Relaxed point defects in GaN (P63mc)

Each is one defect in a periodic cell, named by the atoms that it adds and removes. Nearby atoms may have rearranged, and its site needn't be the most stable one. Unless it was free, the lattice is the bulk crystal's, which may come from another functional.

One interstitial H atom (Ga36HN36, charge +1), loosely relaxed in r2SCAN:
73
Lattice="9.5494 0 0 4.7747 8.27 0 0 0 10.3669" pbc="T T T"
Ga 9.55 7.351 0
H 10.497 2.389 1.569
N 6.388 1.846 1.943
N 9.652 1.897 1.906
N 7.932 4.605 1.947
N 6.364 7.321 1.947
N 12.753 7.363 1.943
N 3.173 1.823 1.961
N 4.757 4.582 1.952
N 11.124 4.589 1.96
N 9.554 7.351 1.954
Ga 4.787 0.916 2.593
Ga 7.914 0.892 2.602
Ga 3.177 3.67 2.608
Ga 6.349 3.684 2.597
Ga 4.775 6.41 2.597
Ga 7.963 6.434 2.596
Ga 11.147 6.442 2.593
Ga 1.674 0.81 2.67
Ga 9.496 3.8 2.671
N 4.785 0.922 4.541
N 7.983 0.933 4.525
N 6.367 3.681 4.543
N 4.78 6.429 4.543
N 7.964 6.436 4.544
N 11.149 6.439 4.541
N 1.602 0.909 4.577
N 3.182 3.675 4.55
N 9.547 3.689 4.577
Ga 3.201 1.844 5.199
Ga 6.37 1.847 5.18
Ga 9.563 1.846 5.195
Ga 4.773 4.593 5.192
Ga 7.943 4.607 5.204
Ga 11.155 4.607 5.199
Ga 6.37 7.332 5.204
Ga 12.743 7.35 5.18
Ga 9.555 7.354 5.189
N 3.182 1.833 7.142
N 6.36 1.835 7.127
N 9.544 1.832 7.142
N 4.766 4.587 7.14
N 7.947 4.595 7.143
N 11.138 4.593 7.143
N 6.362 7.338 7.144
N 9.545 7.347 7.139
N 12.729 7.345 7.128
Ga 7.941 0.908 7.749
Ga 1.595 0.906 7.759
Ga 4.772 0.913 7.774
Ga 3.177 3.67 7.781
Ga 6.357 3.672 7.774
Ga 9.541 3.682 7.759
Ga 4.768 6.423 7.774
Ga 7.956 6.429 7.783
Ga 11.136 6.43 7.774
N 1.586 0.912 9.72
N 4.769 0.918 9.731
N 7.923 0.898 9.708
N 3.176 3.671 9.736
N 6.362 3.676 9.727
N 9.541 3.674 9.72
N 4.773 6.428 9.727
N 7.96 6.434 9.734
N 11.137 6.427 9.731
Ga 9.506 1.812 10.204
Ga 3.181 1.832 10.361
Ga 6.353 1.844 10.353
Ga 4.77 4.591 10.365
Ga 7.951 4.597 10.358
Ga 11.135 4.595 10.36
Ga 6.365 7.345 10.358
Ga 12.731 7.335 10.353

One interstitial H atom (Ga36HN36, charge -1), relaxed in r2SCAN:
73
Lattice="9.5494 0 0 4.7747 8.27 0 0 0 10.3669" pbc="T T T"
Ga 3.185 1.833 0.002
Ga 4.789 4.586 0.029
Ga 11.132 4.588 0.028
Ga 6.372 7.353 0.003
Ga 9.548 7.353 0.002
Ga 12.734 7.367 0.03
N 3.18 1.832 1.949
N 6.298 1.798 1.88
N 9.613 1.799 1.876
N 7.957 4.662 1.877
N 4.8 4.573 1.976
N 11.115 4.577 1.974
N 6.363 7.345 1.952
N 9.545 7.346 1.951
N 12.729 7.384 1.976
Ga 1.596 0.91 2.576
Ga 4.763 0.909 2.576
Ga 7.956 1.041 2.626
Ga 6.465 3.614 2.622
Ga 9.451 3.615 2.616
Ga 3.181 3.675 2.588
Ga 4.765 6.426 2.59
Ga 7.955 6.434 2.576
Ga 11.144 6.427 2.589
H 7.956 2.754 3.24
N 1.592 0.919 4.536
N 4.777 0.919 4.537
N 3.185 3.678 4.547
N 4.773 6.43 4.549
N 7.96 6.43 4.537
N 11.146 6.429 4.547
N 7.959 0.869 4.602
N 6.326 3.698 4.6
N 9.591 3.696 4.591
Ga 3.184 1.843 5.17
Ga 6.377 1.842 5.177
Ga 9.54 1.843 5.175
Ga 4.76 4.603 5.199
Ga 7.96 4.581 5.173
Ga 11.158 4.602 5.196
Ga 6.363 7.348 5.17
Ga 9.557 7.348 5.171
Ga 12.733 7.331 5.2
N 3.18 1.84 7.125
N 6.36 1.832 7.136
N 9.549 1.832 7.134
N 7.955 4.592 7.133
N 6.357 7.343 7.125
N 9.552 7.343 7.125
N 4.761 4.597 7.156
N 11.149 4.596 7.153
N 12.73 7.333 7.156
Ga 1.593 0.911 7.758
Ga 4.767 0.911 7.76
Ga 7.955 0.91 7.762
Ga 3.181 3.673 7.797
Ga 6.359 3.674 7.763
Ga 9.551 3.674 7.761
Ga 4.77 6.427 7.8
Ga 7.955 6.432 7.759
Ga 11.139 6.427 7.798
N 1.607 0.91 9.699
N 4.763 0.91 9.701
N 7.96 0.917 9.708
N 3.186 3.675 9.746
N 6.367 3.676 9.709
N 9.555 3.676 9.705
N 4.776 6.431 9.749
N 7.96 6.446 9.7
N 11.144 6.432 9.747
Ga 6.357 1.831 10.334
Ga 9.564 1.831 10.332
Ga 7.961 4.606 10.332

One interstitial Mg atom (Ga36MgN36, charge +2), loosely relaxed in r2SCAN:
73
Lattice="9.5494 0 0 4.7747 8.27 0 0 0 10.3669" pbc="T T T"
Ga 3.204 1.849 0.011
Ga 6.375 1.849 0.011
Ga 4.79 4.595 0.011
Ga 7.964 4.597 0.004
Ga 11.168 4.599 0.005
Ga 9.568 7.369 0.005
Mg 0.017 0.007 0.986
N 9.562 1.816 1.92
N 7.968 4.597 1.946
N 11.158 4.598 1.947
N 6.356 7.369 1.92
N 9.564 7.359 1.947
N 12.773 7.371 1.917
N 3.212 1.851 1.957
N 6.362 1.853 1.957
N 4.788 4.577 1.956
Ga 4.786 0.928 2.607
Ga 3.2 3.676 2.608
Ga 6.376 3.678 2.609
Ga 9.564 3.685 2.593
Ga 7.976 6.436 2.593
Ga 11.153 6.437 2.594
Ga 1.69 0.973 2.686
Ga 7.884 0.975 2.686
Ga 4.788 6.335 2.686
N 4.794 0.937 4.549
N 3.209 3.681 4.549
N 6.38 3.681 4.55
N 9.569 3.675 4.532
N 7.969 6.447 4.531
N 11.17 6.447 4.532
N 1.614 0.93 4.589
N 7.973 0.931 4.589
N 4.794 6.436 4.589
Ga 3.214 1.854 5.215
Ga 6.372 1.855 5.215
Ga 9.569 1.855 5.209
Ga 4.794 4.588 5.215
Ga 7.971 4.601 5.155
Ga 11.167 4.601 5.156
Ga 6.392 7.357 5.208
Ga 9.569 7.369 5.156
Ga 12.747 7.358 5.209
N 7.963 4.594 7.1
N 11.163 4.594 7.1
N 9.563 7.366 7.1
N 3.194 1.841 7.163
N 6.381 1.842 7.163
N 9.562 1.847 7.164
N 4.788 4.6 7.164
N 6.383 7.352 7.164
N 12.744 7.354 7.164
Ga 9.563 3.712 7.707
Ga 7.999 6.421 7.707
Ga 11.128 6.422 7.706
Ga 1.605 0.923 7.778
Ga 4.788 0.919 7.776
Ga 7.97 0.925 7.779
Ga 3.193 3.682 7.776
Ga 6.385 3.683 7.777
Ga 4.788 6.435 7.78
N 4.79 0.922 9.733
N 3.195 3.685 9.733
N 6.387 3.685 9.734
N 9.565 3.784 9.664
N 8.061 6.389 9.663
N 11.076 6.393 9.663
N 1.57 0.904 9.777
N 8.012 0.906 9.778
N 4.791 6.483 9.778
Ga 9.565 2.047 10.231
Ga 6.556 7.258 10.229
Ga 12.578 7.261 10.228

One interstitial Zn atom (Ga36N36Zn, charge +2), relaxed in r2SCAN:
73
Lattice="9.5494 0 0 4.7747 8.27 0 0 0 10.3669" pbc="T T T"
Ga 3.199 1.845 0.003
Ga 6.364 1.844 0.003
Ga 4.78 4.586 0.004
Ga 7.955 4.591 -0.001
Zn 4.775 8.269 1.12
N 9.552 1.823 1.944
N 7.955 4.589 1.944
N 11.147 4.59 1.944
N 6.356 7.355 1.944
N 9.551 7.352 1.944
N 12.746 7.355 1.946
N 3.203 1.845 1.952
N 6.348 1.847 1.952
N 4.777 4.568 1.952
Ga 4.776 0.918 2.604
Ga 3.186 3.671 2.604
Ga 6.366 3.672 2.605
Ga 9.551 3.697 2.594
Ga 7.98 6.418 2.595
Ga 11.124 6.419 2.595
Ga 1.696 0.976 2.704
Ga 7.854 0.977 2.704
Ga 4.776 6.308 2.704
N 4.782 0.926 4.545
N 3.195 3.674 4.545
N 6.369 3.675 4.546
N 9.557 3.673 4.531
N 7.961 6.437 4.531
N 11.153 6.437 4.531
N 1.605 0.924 4.598
N 7.958 0.926 4.597
N 4.782 6.425 4.598
Ga 3.209 1.851 5.214
Ga 6.354 1.851 5.215
Ga 9.556 1.852 5.204
Ga 4.781 4.574 5.215
Ga 7.958 4.593 5.165
Ga 11.154 4.593 5.165
Ga 6.384 7.347 5.204
Ga 12.73 7.348 5.203
Ga 9.557 7.361 5.164
N 7.952 4.588 7.109
N 11.15 4.587 7.109
N 9.551 7.357 7.108
N 3.19 1.838 7.155
N 6.363 1.838 7.156
N 9.551 1.842 7.152
N 4.777 4.586 7.157
N 6.373 7.345 7.152
N 12.73 7.346 7.153
Ga 9.551 3.7 7.721
Ga 7.983 6.416 7.721
Ga 11.12 6.417 7.72
Ga 1.598 0.919 7.75
Ga 4.776 0.912 7.779
Ga 7.955 0.92 7.751
Ga 3.181 3.675 7.779
Ga 6.372 3.675 7.779
Ga 4.777 6.424 7.752
N 1.591 0.916 9.733
N 4.781 0.916 9.733
N 7.977 0.916 9.736
N 3.186 3.68 9.733
N 6.375 3.678 9.733
N 9.554 3.752 9.679
N 4.784 6.446 9.737
N 8.027 6.395 9.679
N 11.088 6.399 9.678
Ga 9.561 1.984 10.218
Ga 6.5 7.284 10.22
Ga 12.616 7.282 10.216
Ga 11.154 4.593 10.366
Ga 9.557 7.361 10.365

One interstitial Zn atom (Ga36N36Zn), loosely relaxed in r2SCAN:
73
Lattice="9.5494 0 0 4.7747 8.27 0 0 0 10.3669" pbc="T T T"
Ga 11.151 4.595 -0.001
Zn 0.01 0.014 1.257
N 3.206 1.849 1.937
N 6.35 1.848 1.937
N 4.779 4.572 1.937
N 7.965 4.594 1.945
N 11.14 4.596 1.946
N 9.554 7.343 1.944
N 12.71 7.333 2.047
N 9.553 1.876 2.062
N 6.402 7.333 2.055
Ga 4.777 0.907 2.576
Ga 3.179 3.68 2.577
Ga 6.375 3.679 2.578
Ga 9.553 3.71 2.624
Ga 7.991 6.414 2.619
Ga 11.118 6.415 2.62
Ga 1.708 0.982 2.718
Ga 7.849 0.981 2.715
Ga 4.777 6.306 2.713
N 4.781 0.913 4.52
N 3.185 3.68 4.522
N 6.376 3.679 4.522
N 1.616 0.932 4.61
N 7.946 0.931 4.608
N 9.555 3.695 4.568
N 4.781 6.414 4.608
N 7.978 6.425 4.563
N 11.133 6.425 4.564
Ga 3.225 1.858 5.194
Ga 6.34 1.857 5.194
Ga 9.556 1.86 5.187
Ga 4.781 4.558 5.193
Ga 7.958 4.595 5.196
Ga 11.151 4.595 5.196
Ga 6.391 7.344 5.186
Ga 12.721 7.343 5.187
Ga 9.555 7.356 5.196
N 9.55 1.846 7.12
N 3.214 1.852 7.113
N 6.34 1.852 7.114
N 4.777 4.555 7.109
N 7.955 4.59 7.14
N 11.148 4.59 7.14
N 6.377 7.343 7.119
N 12.725 7.342 7.119
N 9.551 7.355 7.142
Ga 1.616 0.93 7.699
Ga 7.936 0.928 7.7
Ga 4.776 6.399 7.694
Ga 4.777 0.92 7.783
Ga 3.187 3.67 7.781
Ga 6.366 3.671 7.782
Ga 9.551 3.681 7.756
Ga 7.966 6.427 7.758
Ga 11.136 6.427 7.759
N 1.664 0.961 9.614
N 7.894 0.957 9.613
N 4.779 6.343 9.604
N 4.779 0.916 9.732
N 3.184 3.678 9.73
N 6.376 3.678 9.732
N 9.554 3.695 9.713
N 7.973 6.426 9.715
N 11.135 6.427 9.715
Ga 9.557 1.866 10.226
Ga 6.384 7.34 10.23
Ga 12.727 7.336 10.229
Ga 3.197 1.844 10.341
Ga 6.365 1.842 10.341
Ga 4.78 4.584 10.34
Ga 7.959 4.595 10.366
Ga 9.555 7.356 10.365

One interstitial Zn atom (Ga36N36Zn, charge +1, atomic moments summing to 0.7 μB), loosely relaxed in r2SCAN:
73
Lattice="9.5494 0 0 4.7747 8.27 0 0 0 10.3669" pbc="T T T"
Ga 7.955 4.592 -0.001
Zn 0.003 0.003 1.151
N 3.207 1.848 1.948
N 6.348 1.849 1.947
N 4.779 4.567 1.948
N 7.959 4.591 1.944
N 11.146 4.592 1.945
N 9.553 7.35 1.943
N 9.554 1.839 1.966
N 6.369 7.351 1.963
N 12.738 7.35 1.964
Ga 4.777 0.915 2.596
Ga 3.185 3.674 2.598
Ga 6.369 3.674 2.599
Ga 9.553 3.701 2.601
Ga 7.983 6.418 2.6
Ga 11.123 6.418 2.601
Ga 1.699 0.977 2.704
Ga 7.855 0.978 2.704
Ga 4.778 6.309 2.703
N 4.781 0.921 4.538
N 3.192 3.675 4.54
N 6.371 3.675 4.541
N 9.556 3.678 4.54
N 7.964 6.433 4.539
N 11.147 6.433 4.54
N 1.607 0.925 4.6
N 7.955 0.927 4.6
N 4.782 6.422 4.6
Ga 3.212 1.851 5.208
Ga 6.351 1.851 5.209
Ga 9.556 1.853 5.199
Ga 4.782 4.571 5.208
Ga 7.958 4.593 5.174
Ga 11.153 4.593 5.173
Ga 6.385 7.345 5.199
Ga 12.729 7.346 5.198
Ga 9.556 7.359 5.173
N 3.195 1.841 7.145
N 6.358 1.842 7.146
N 9.551 1.843 7.144
N 4.777 4.58 7.144
N 7.953 4.589 7.117
N 11.15 4.588 7.116
N 6.374 7.346 7.144
N 12.73 7.346 7.143
N 9.551 7.357 7.117
Ga 1.602 0.922 7.744
Ga 7.951 0.922 7.744
Ga 9.551 3.695 7.729
Ga 4.777 6.419 7.742
Ga 7.978 6.419 7.729
Ga 11.125 6.42 7.728
Ga 4.777 0.915 7.78
Ga 3.184 3.674 7.779
Ga 6.37 3.674 7.78
N 1.603 0.925 9.712
N 4.78 0.915 9.732
N 7.959 0.925 9.713
N 3.184 3.679 9.731
N 6.375 3.678 9.732
N 9.553 3.743 9.685
N 4.781 6.422 9.709
N 8.016 6.401 9.685
N 11.096 6.404 9.684
Ga 9.558 1.965 10.229
Ga 6.477 7.292 10.228
Ga 12.636 7.291 10.226
Ga 3.197 1.844 10.364
Ga 6.363 1.843 10.364
Ga 4.779 4.584 10.364
Ga 11.154 4.594 10.366
Ga 9.556 7.359 10.365

One interstitial Al atom (AlGa36N36, charge +3), loosely relaxed in r2SCAN:
73
Lattice="9.5494 0 0 4.7747 8.27 0 0 0 10.3669" pbc="T T T"
Ga 3.204 1.848 0.012
Ga 6.363 1.846 0.013
Ga 4.782 4.584 0.012
Al 14.315 8.263 1.096
N 9.553 1.724 1.895
N 7.951 4.587 1.939
N 11.149 4.587 1.941
N 6.271 7.407 1.893
N 9.55 7.357 1.94
N 12.824 7.4 1.898
N 3.205 1.848 1.956
N 6.346 1.849 1.956
N 4.778 4.565 1.956
Ga 4.775 0.925 2.615
Ga 3.191 3.669 2.616
Ga 6.361 3.67 2.618
Ga 9.55 3.68 2.582
Ga 7.966 6.425 2.582
Ga 11.133 6.425 2.586
Ga 1.713 0.985 2.721
Ga 7.835 0.986 2.727
Ga 4.776 6.287 2.726
N 9.557 3.659 4.514
N 7.949 6.444 4.513
N 11.164 6.443 4.516
N 1.604 0.924 4.605
N 4.782 0.932 4.551
N 7.958 0.924 4.608
N 3.199 3.673 4.552
N 6.364 3.672 4.555
N 4.781 6.426 4.607
Ga 7.957 4.593 5.147
Ga 11.156 4.591 5.148
Ga 9.556 7.363 5.147
Ga 9.557 1.85 5.218
Ga 3.21 1.851 5.227
Ga 6.353 1.851 5.231
Ga 4.781 4.574 5.232
Ga 6.381 7.348 5.217
Ga 12.732 7.348 5.22
N 7.953 4.588 7.092
N 11.151 4.587 7.093
N 9.551 7.358 7.092
N 3.187 1.836 7.171
N 6.371 1.835 7.176
N 9.552 1.842 7.17
N 4.778 4.594 7.176
N 6.374 7.346 7.17
N 12.73 7.346 7.175
Ga 9.551 3.712 7.703
Ga 7.993 6.411 7.702
Ga 11.109 6.41 7.702
Ga 1.599 0.919 7.759
Ga 4.778 0.909 7.777
Ga 7.96 0.919 7.765
Ga 3.179 3.677 7.777
Ga 6.376 3.678 7.778
Ga 4.779 6.429 7.766
N 4.784 0.915 9.733
N 3.186 3.681 9.734
N 6.377 3.679 9.734
N 9.554 3.771 9.667
N 8.043 6.385 9.667
N 11.066 6.386 9.665
N 1.562 0.899 9.777
N 8.015 0.892 9.793
N 4.782 6.491 9.791
Ga 9.565 2.021 10.18
Ga 6.534 7.269 10.182
Ga 12.578 7.259 10.177
Ga 7.952 4.589 10.365
Ga 11.158 4.589 10.365
Ga 9.555 7.365 10.364

One interstitial Al atom (AlGa36N36, charge +1), loosely relaxed in r2SCAN:
73
Lattice="9.5494 0 0 4.7747 8.27 0 0 0 10.3669" pbc="T T T"
Al 0.016 0.018 1.395
N 3.225 1.858 1.921
N 6.351 1.859 1.921
N 4.789 4.565 1.921
N 7.971 4.595 1.926
N 11.154 4.595 1.925
N 9.563 7.353 1.924
N 9.567 1.775 2.036
N 6.322 7.394 2.015
N 12.806 7.391 2.001
Ga 4.786 0.915 2.571
Ga 3.192 3.681 2.573
Ga 6.383 3.682 2.574
Ga 9.563 3.693 2.586
Ga 7.984 6.428 2.584
Ga 11.141 6.426 2.581
Ga 4.785 6.247 2.745
Ga 1.772 1.019 2.756
Ga 7.803 1.017 2.753
N 4.792 0.918 4.511
N 3.196 3.683 4.513
N 6.385 3.683 4.514
N 9.566 3.689 4.528
N 7.981 6.433 4.523
N 11.152 6.434 4.522
N 1.633 0.938 4.621
N 7.95 0.938 4.618
N 4.792 6.412 4.613
Ga 3.244 1.866 5.201
Ga 6.34 1.867 5.201
Ga 9.568 1.869 5.187
Ga 4.792 4.554 5.198
Ga 7.972 4.6 5.173
Ga 11.159 4.601 5.172
Ga 6.407 7.344 5.185
Ga 12.728 7.344 5.183
Ga 9.566 7.358 5.172
N 9.564 1.847 7.113
N 3.23 1.858 7.108
N 6.35 1.857 7.11
N 4.789 4.559 7.106
N 7.968 4.594 7.119
N 11.155 4.593 7.119
N 6.388 7.346 7.11
N 12.737 7.344 7.109
N 9.562 7.356 7.12
Ga 1.637 0.934 7.678
Ga 7.944 0.933 7.676
Ga 9.56 3.686 7.742
Ga 4.788 6.4 7.676
Ga 7.979 6.428 7.744
Ga 11.143 6.428 7.742
Ga 4.789 0.92 7.769
Ga 3.196 3.677 7.767
Ga 6.38 3.676 7.769
N 1.691 0.969 9.595
N 7.895 0.965 9.594
N 4.788 6.344 9.593
N 4.793 0.921 9.716
N 3.198 3.682 9.715
N 6.386 3.682 9.717
N 9.565 3.681 9.706
N 7.973 6.436 9.708
N 11.155 6.435 9.706
Ga 9.57 1.826 10.147
Ga 6.367 7.365 10.162
Ga 12.761 7.36 10.155
Ga 3.217 1.852 10.32
Ga 6.37 1.85 10.319
Ga 4.791 4.583 10.319
Ga 7.969 4.596 10.34
Ga 11.164 4.595 10.337
Ga 9.566 7.363 10.338

One interstitial Al atom (AlGa36N36, charge +2, atomic moments summing to 0.7 μB), relaxed in r2SCAN:
73
Lattice="9.5494 0 0 4.7747 8.27 0 0 0 10.3669" pbc="T T T"
Al 0.01 0.005 1.356
N 3.224 1.856 1.921
N 6.351 1.857 1.921
N 4.789 4.564 1.921
N 7.967 4.595 1.927
N 11.157 4.594 1.924
N 9.562 7.356 1.924
N 9.565 1.759 1.97
N 6.309 7.398 1.963
N 12.815 7.393 1.956
Ga 4.787 0.919 2.578
Ga 3.195 3.678 2.578
Ga 6.38 3.679 2.58
Ga 9.562 3.69 2.572
Ga 7.981 6.429 2.572
Ga 11.141 6.426 2.569
Ga 7.806 1.013 2.748
Ga 4.784 6.247 2.746
Ga 1.767 1.016 2.75
N 4.793 0.926 4.518
N 3.203 3.681 4.518
N 6.383 3.681 4.52
N 9.567 3.677 4.509
N 7.972 6.44 4.508
N 11.162 6.439 4.505
N 1.625 0.935 4.621
N 7.958 0.935 4.618
N 4.794 6.418 4.616
Ga 3.238 1.865 5.21
Ga 6.347 1.865 5.211
Ga 9.567 1.868 5.2
Ga 4.792 4.558 5.21
Ga 7.973 4.6 5.156
Ga 11.161 4.599 5.153
Ga 6.405 7.345 5.199
Ga 12.73 7.345 5.195
Ga 9.568 7.36 5.154
N 9.562 1.848 7.134
N 3.216 1.85 7.131
N 6.359 1.851 7.132
N 4.788 4.571 7.131
N 7.965 4.593 7.101
N 11.158 4.593 7.099
N 6.387 7.348 7.133
N 12.738 7.347 7.13
N 9.562 7.359 7.1
Ga 1.624 0.931 7.706
Ga 7.951 0.93 7.704
Ga 9.561 3.7 7.722
Ga 4.788 6.411 7.703
Ga 7.99 6.423 7.724
Ga 11.134 6.423 7.722
Ga 4.787 0.915 7.768
Ga 3.191 3.679 7.766
Ga 6.384 3.679 7.768
N 1.649 0.947 9.659
N 4.793 0.92 9.717
N 7.938 0.945 9.658
N 3.197 3.684 9.715
N 6.389 3.682 9.717
N 9.565 3.72 9.686
N 4.793 6.39 9.655
N 8.007 6.418 9.687
N 11.126 6.418 9.684
Ga 9.57 1.898 10.149
Ga 12.704 7.326 10.146
Ga 6.43 7.331 10.154
Ga 3.216 1.853 10.329
Ga 6.371 1.851 10.329
Ga 4.793 4.582 10.329
Ga 7.967 4.596 10.344
Ga 11.165 4.596 10.339
Ga 9.567 7.365 10.34

One interstitial Cl atom (ClGa36N36, charge -1), loosely relaxed in r2SCAN:
73
Lattice="9.5494 0 0 4.7747 8.27 0 0 0 10.3669" pbc="T T T"
Ga 7.965 4.596 0.015
Ga 11.145 4.597 0.015
Ga 9.555 7.35 0.015
Cl 4.77 8.263 0.969
N 3.196 1.842 1.94
N 6.363 1.84 1.941
N 4.777 4.587 1.94
N 7.967 4.596 1.959
N 11.136 4.596 1.958
N 9.551 7.342 1.959
N 9.556 2.052 2.106
N 6.561 7.245 2.102
N 12.544 7.242 2.1
Ga 1.613 0.927 2.61
Ga 4.779 0.906 2.573
Ga 7.948 0.925 2.606
Ga 3.175 3.681 2.572
Ga 6.378 3.68 2.572
Ga 4.777 6.418 2.603
Ga 9.553 3.778 2.685
Ga 8.051 6.379 2.685
Ga 11.051 6.379 2.683
N 4.782 0.911 4.526
N 3.182 3.683 4.525
N 6.382 3.682 4.525
N 1.607 0.926 4.565
N 7.961 0.925 4.561
N 9.556 3.717 4.624
N 4.783 6.43 4.557
N 7.998 6.414 4.623
N 11.116 6.415 4.623
Ga 3.204 1.849 5.162
Ga 6.362 1.847 5.159
Ga 9.558 1.852 5.159
Ga 4.782 4.583 5.157
Ga 7.953 4.59 5.232
Ga 11.159 4.591 5.23
Ga 6.385 7.348 5.158
Ga 12.729 7.347 5.156
Ga 9.557 7.365 5.229
N 3.209 1.849 7.097
N 9.552 1.842 7.108
N 6.343 1.85 7.094
N 4.777 4.562 7.091
N 6.375 7.344 7.106
N 12.727 7.344 7.104
N 7.949 4.585 7.164
N 11.153 4.584 7.162
N 9.55 7.361 7.161
Ga 1.611 0.926 7.712
Ga 7.94 0.927 7.707
Ga 4.776 6.406 7.707
Ga 4.776 0.928 7.783
Ga 3.195 3.668 7.782
Ga 6.358 3.668 7.783
Ga 9.551 3.67 7.764
Ga 7.957 6.431 7.764
Ga 11.143 6.43 7.761
N 1.683 0.966 9.611
N 7.877 0.97 9.602
N 4.782 6.332 9.6
N 4.781 0.914 9.731
N 3.184 3.679 9.73
N 6.377 3.679 9.731
N 9.555 3.718 9.705
N 8.001 6.411 9.704
N 11.108 6.411 9.703
Ga 9.557 1.913 10.315
Ga 4.78 4.588 10.35
Ga 6.438 7.315 10.313
Ga 12.672 7.316 10.3
Ga 3.197 1.844 10.351
Ga 6.365 1.843 10.351

One interstitial Cl atom (ClGa36N36, charge +1), loosely relaxed in r2SCAN:
73
Lattice="9.5494 0 0 4.7747 8.27 0 0 0 10.3669" pbc="T T T"
Ga 6.395 1.828 0.001
Ga 4.799 4.605 0.016
Ga 7.998 4.58 0.004
Ga 6.378 7.387 0.005
Ga 9.557 7.353 0.013
Ga 12.742 7.377 0.001
Cl 9.068 1.563 1.079
N 3.168 1.834 1.959
N 6.351 1.809 1.989
N 4.785 4.595 1.957
N 7.985 4.568 1.97
N 11.134 4.576 1.958
N 9.54 7.34 1.958
N 12.706 7.343 1.988
N 6.361 7.379 1.97
Ga 4.752 0.905 2.586
Ga 3.194 3.677 2.587
Ga 6.368 3.664 2.59
Ga 4.77 6.431 2.591
Ga 7.954 6.425 2.582
Ga 11.122 6.412 2.586
N 9.619 1.872 2.654
Ga 1.714 0.866 2.763
Ga 9.57 3.801 2.766
Ga 7.766 0.801 2.862
N 4.781 0.912 4.535
N 3.203 3.684 4.535
N 6.374 3.682 4.538
N 4.787 6.431 4.539
N 7.969 6.437 4.531
N 11.141 6.439 4.535
N 1.643 0.903 4.701
N 9.564 3.725 4.704
N 7.926 0.898 4.753
Ga 9.569 1.847 5.206
Ga 3.241 1.868 5.202
Ga 6.312 1.875 5.215
Ga 4.789 4.6 5.194
Ga 7.925 4.628 5.201
Ga 11.199 4.627 5.203
Ga 6.38 7.304 5.202
Ga 12.74 7.282 5.215
Ga 9.555 7.352 5.193
N 3.253 1.872 7.127
N 6.327 1.872 7.133
N 7.917 4.627 7.128
N 11.211 4.632 7.127
N 6.378 7.294 7.13
N 12.746 7.292 7.134
N 9.577 1.851 7.243
N 4.791 4.599 7.151
N 9.557 7.352 7.154
Ga 1.738 0.848 7.626
Ga 7.871 0.863 7.603
Ga 9.565 3.834 7.623
Ga 4.791 0.919 7.816
Ga 3.212 3.687 7.805
Ga 6.367 3.683 7.811
Ga 4.786 6.423 7.812
Ga 7.968 6.433 7.819
Ga 11.152 6.44 7.817
Ga 9.65 1.893 9.376
N 7.908 0.888 9.537
N 1.708 0.887 9.578
N 9.584 3.789 9.574
N 4.793 0.922 9.758
N 3.204 3.684 9.752
N 6.393 3.674 9.759
N 7.964 6.432 9.76
N 11.156 6.442 9.758
N 4.79 6.451 9.759
Ga 3.193 1.841 10.366
Ga 11.151 4.597 10.364

One interstitial Cl atom (ClGa36N36, atomic moments summing to 0.8 μB), loosely relaxed in r2SCAN:
73
Lattice="9.5494 0 0 4.7747 8.27 0 0 0 10.3669" pbc="T T T"
Ga 3.193 1.842 0.008
Ga 7.984 4.607 0.005
Cl 13.327 7.685 1.027
N 3.2 1.844 1.948
N 6.403 1.826 1.947
N 4.786 4.627 1.946
N 7.981 4.603 1.949
N 11.164 4.629 1.948
N 9.595 7.349 1.948
N 9.548 1.873 1.985
N 6.401 7.325 1.986
Ga 1.602 0.921 2.572
Ga 4.793 0.921 2.575
Ga 3.197 3.685 2.574
Ga 6.387 3.684 2.552
Ga 9.573 3.699 2.582
Ga 7.994 6.435 2.582
Ga 11.064 6.385 2.744
Ga 7.956 1.017 2.79
Ga 4.861 6.377 2.791
N 12.67 7.315 3.021
N 1.62 0.934 4.522
N 4.787 0.93 4.525
N 3.201 3.678 4.525
N 6.396 3.692 4.5
N 9.568 3.7 4.528
N 7.99 6.433 4.527
N 11.073 6.392 4.727
N 7.981 1.034 4.755
N 4.887 6.393 4.755
Ga 12.749 7.36 5.113
Ga 3.2 1.846 5.183
Ga 6.33 1.895 5.187
Ga 9.63 1.895 5.192
Ga 4.807 4.532 5.187
Ga 11.156 4.549 5.206
Ga 7.978 4.605 5.181
Ga 6.457 7.39 5.191
Ga 9.519 7.384 5.205
N 3.19 1.839 7.142
N 6.304 1.885 7.103
N 9.63 1.879 7.114
N 4.786 4.511 7.103
N 11.157 4.54 7.135
N 7.97 4.598 7.145
N 6.445 7.397 7.112
N 9.514 7.388 7.135
N 12.742 7.354 7.196
Ga 7.963 1.059 7.539
Ga 4.902 6.363 7.536
Ga 11.051 6.378 7.621
Ga 1.61 0.927 7.809
Ga 4.774 0.935 7.798
Ga 3.199 3.663 7.798
Ga 6.378 3.68 7.813
Ga 9.562 3.677 7.811
Ga 7.968 6.439 7.811
Ga 12.764 7.367 9.378
N 7.956 1.077 9.457
N 4.913 6.347 9.455
N 11.116 6.416 9.588
N 4.792 0.929 9.743
N 3.202 3.682 9.743
N 1.594 0.916 9.759
N 6.388 3.684 9.753
N 9.581 3.695 9.752
N 7.994 6.446 9.752
Ga 6.413 1.829 10.337
Ga 4.792 4.635 10.335
Ga 9.525 1.836 10.358
Ga 11.174 4.636 10.356
Ga 6.354 7.325 10.359
Ga 9.604 7.356 10.356
